Relaxed structures: I4/mmm In(101) on I41/amd Sn(100)

4 cells of In(101) on 2 of Sn(100), with [010] along [001]; the film is strained by +1.3% and −3.7% in the plane and +2.3% along its normal. The learned potential PET-MAD placed the film on the substrate, for up to three pairs of terminations. DFT then relaxed up to 6 Å on each side of the interface, with the rest of the substrate held and the rest of the film rigid, and the same atoms of each slab alone.

The interface (In20Sn16), relaxed in r2SCAN+rVV10:
36
Lattice="-6.3705 0 0 -3.1853 -5.8365 0 0 0 35.84" pbc="T T F"
Sn -6.81 -5.833 6.83
Sn -3.624 -5.833 6.83
Sn -6.809 -2.914 6.791
Sn -3.623 -2.914 6.791
Sn -4.948 -2.92 9.53
Sn -1.763 -2.92 9.53
Sn -5.422 -0.002 9.549
Sn -2.237 -0.002 9.549
Sn -7.132 -2.916 12.439
Sn -3.946 -2.916 12.438
Sn -6.398 -5.827 12.459
Sn -3.213 -5.827 12.459
Sn -8.752 -5.835 15.366
Sn -5.567 -5.835 15.366
Sn -7.92 -2.919 15.351
Sn -4.735 -2.919 15.351
In -9.218 -5.81 18.344
In -6.033 -5.81 18.344
In -7.398 -2.892 18.328
In -4.213 -2.892 18.328
In -5.859 -4.077 21.011
In -2.674 -4.077 21.011
In -4.369 -1.162 21.003
In -1.184 -1.162 21.003
In -7.523 -5.224 23.721
In -4.338 -5.224 23.721
In -5.93 -2.306 23.721
In -2.745 -2.306 23.721
In -7.517 -3.332 26.407
In -4.332 -3.332 26.407
In -5.924 -0.414 26.407
In -2.739 -0.414 26.407
In -5.914 -4.358 29.142
In -2.729 -4.358 29.142
In -4.322 -1.44 29.142
In -1.136 -1.44 29.142

The slab of I41/amd Sn(100) alone (Sn16), relaxed in r2SCAN+rVV10:
16
Lattice="-6.3705 0 0 -3.1853 -5.8365 0 0 0 21.6" pbc="T T F"
Sn -6.81 -5.833 6.626
Sn -3.624 -5.833 6.626
Sn -6.809 -2.914 6.587
Sn -3.623 -2.914 6.587
Sn -4.948 -2.92 9.326
Sn -1.763 -2.92 9.326
Sn -5.422 -0.002 9.345
Sn -2.237 -0.002 9.345
Sn -6.946 -2.92 12.205
Sn -3.76 -2.921 12.204
Sn -3.427 -0.004 12.269
Sn -0.242 -0.004 12.271
Sn -5.175 -2.92 14.965
Sn -1.99 -2.92 14.965
Sn -5.174 -0.001 15.039
Sn -1.991 -0.001 15.038

The strained slab of I4/mmm In(101) alone (In20), relaxed in r2SCAN+rVV10:
20
Lattice="-6.3705 0 0 -3.1853 -5.8365 0 0 0 24" pbc="T T F"
In -7.48 -3.094 6.576
In -4.294 -3.09 6.582
In -5.876 -0.175 6.582
In -2.689 -0.173 6.58
In -5.862 -4.252 9.319
In -2.683 -4.262 9.323
In -4.292 -1.331 9.322
In -1.111 -1.347 9.32
In -7.471 -5.371 12.003
In -4.286 -5.371 12.003
In -5.879 -2.453 12.003
In -2.693 -2.453 12.003
In -7.465 -3.479 14.689
In -4.28 -3.479 14.689
In -5.873 -0.56 14.689
In -2.687 -0.56 14.689
In -5.862 -4.505 17.424
In -2.677 -4.505 17.424
In -4.27 -1.586 17.424
In -1.085 -1.586 17.424
